Relaxed crystal structures

BaGeOS2 (P212121), relaxed in r2SCAN+rVV10:
{"group": "P2_12_12_1", "cell": {"a": 4.812, "b": 8.426, "c": 12.015}, "sites": [["Ba", "4a", 0.9142, 0.5796, 0.8475], ["Ge", "4a", 0.2356, 0.3339, 0.0697], ["O", "4a", 0.988, 0.3174, -0.0399], ["S", "4a", 0.4143, 0.567, 0.0472], ["S", "4a", 0.0798, 0.2432, 0.2263]]}

BaSiOS2 (P212121), relaxed in r2SCAN+rVV10:
{"group": "P2_12_12_1", "cell": {"a": 4.694, "b": 8.335, "c": 11.781}, "sites": [["Ba", "4a", 0.9165, 0.58, 0.8478], ["Si", "4a", 0.2344, 0.3253, 0.0653], ["O", "4a", 0.9835, 0.3079, -0.032], ["S", "4a", 0.4013, 0.556, 0.0522], ["S", "4a", 0.0817, 0.2413, 0.2207]]}

Cs2Si2O3S2 (Cmc21), relaxed in r2SCAN+rVV10:
{"group": "Cmc2_1", "cell": {"a": 8.689, "b": 17.073, "c": 5.303}, "sites": [["Cs", "4a", 0, 0.9091, 0.4374], ["Cs", "4a", 0, 0.4178, 0.45], ["Si", "8b", 0.187, 0.294, -0.0122], ["O", "8b", 0.2422, 0.2639, 0.2692], ["O", "4a", 0, 0.2783, 0.9802], ["S", "8b", 0.2465, 0.4093, 0.9392]]}

SrGeOS2 (P212121), relaxed in r2SCAN+rVV10:
{"group": "P2_12_12_1", "cell": {"a": 4.621, "b": 8.081, "c": 12.082}, "sites": [["Sr", "4a", 0.9, 0.5789, 0.8545], ["Ge", "4a", 0.2401, 0.3434, 0.0701], ["O", "4a", 0.9859, 0.3227, -0.0402], ["S", "4a", 0.4194, 0.5838, 0.0351], ["S", "4a", 0.0947, 0.2573, 0.2303]]}

RaSi2O3S2 (Cmc21), relaxed in r2SCAN+rVV10:
{"group": "Cmc2_1", "cell": {"a": 8.301, "b": 16.598, "c": 5.01}, "sites": [["Ra", "4a", 0, 0.8988, 0.43], ["Si", "8b", 0.1872, 0.2991, 0.031], ["O", "8b", 0.2913, 0.2695, 0.294], ["O", "4a", 0, 0.2835, 1.1202], ["S", "8b", 0.2509, 0.4134, 0.9252]]}

CsBOS (Pnma), relaxed in r2SCAN+rVV10:
{"group": "Pnma", "cell": {"a": 4.478, "b": 5.412, "c": 15.336}, "sites": [["Cs", "4c", 0.4943, 0.75, 0.4045], ["B", "4c", -0.0964, 0.25, 0.2948], ["O", "4c", 0.5982, 0.25, 0.2753], ["S", "4c", 0.0028, 0.25, 0.4079]]}

BaSiO2S (P212121), relaxed in r2SCAN+rVV10:
{"group": "P2_12_12_1", "cell": {"a": 4.752, "b": 6.649, "c": 12.738}, "sites": [["Ba", "4a", 0.7537, 0.6387, 0.8673], ["Si", "4a", 0.192, 0.3751, 0.0359], ["O", "4a", 0.8584, 0.3236, 0.0102], ["O", "4a", 0.2654, 0.581, -0.0229], ["S", "4a", 0.2465, 0.3837, 0.1986]]}

RaSiO2S (P212121), relaxed in r2SCAN+rVV10:
{"group": "P2_12_12_1", "cell": {"a": 4.826, "b": 6.781, "c": 13.03}, "sites": [["Ra", "4a", 0.7526, 0.6373, 0.866], ["Si", "4a", 0.1954, 0.373, 0.035], ["O", "4a", 0.8681, 0.318, 0.0101], ["O", "4a", 0.263, 0.5764, -0.0217], ["S", "4a", 0.2482, 0.3804, 0.1945]]}

BaSiO2S (Pna21), relaxed in r2SCAN+rVV10:
{"group": "Pna2_1", "cell": {"a": 4.92, "b": 15.129, "c": 5.385}, "sites": [["Ba", "4a", 0.7269, 0.3649, 0.55], ["Si", "4a", 0.2077, 0.3078, 0.0753], ["O", "4a", 0.9173, 0.2688, -0.0401], ["O", "4a", 0.2163, 0.3053, 0.3708], ["S", "4a", 0.2687, 0.4308, 0.9176]]}
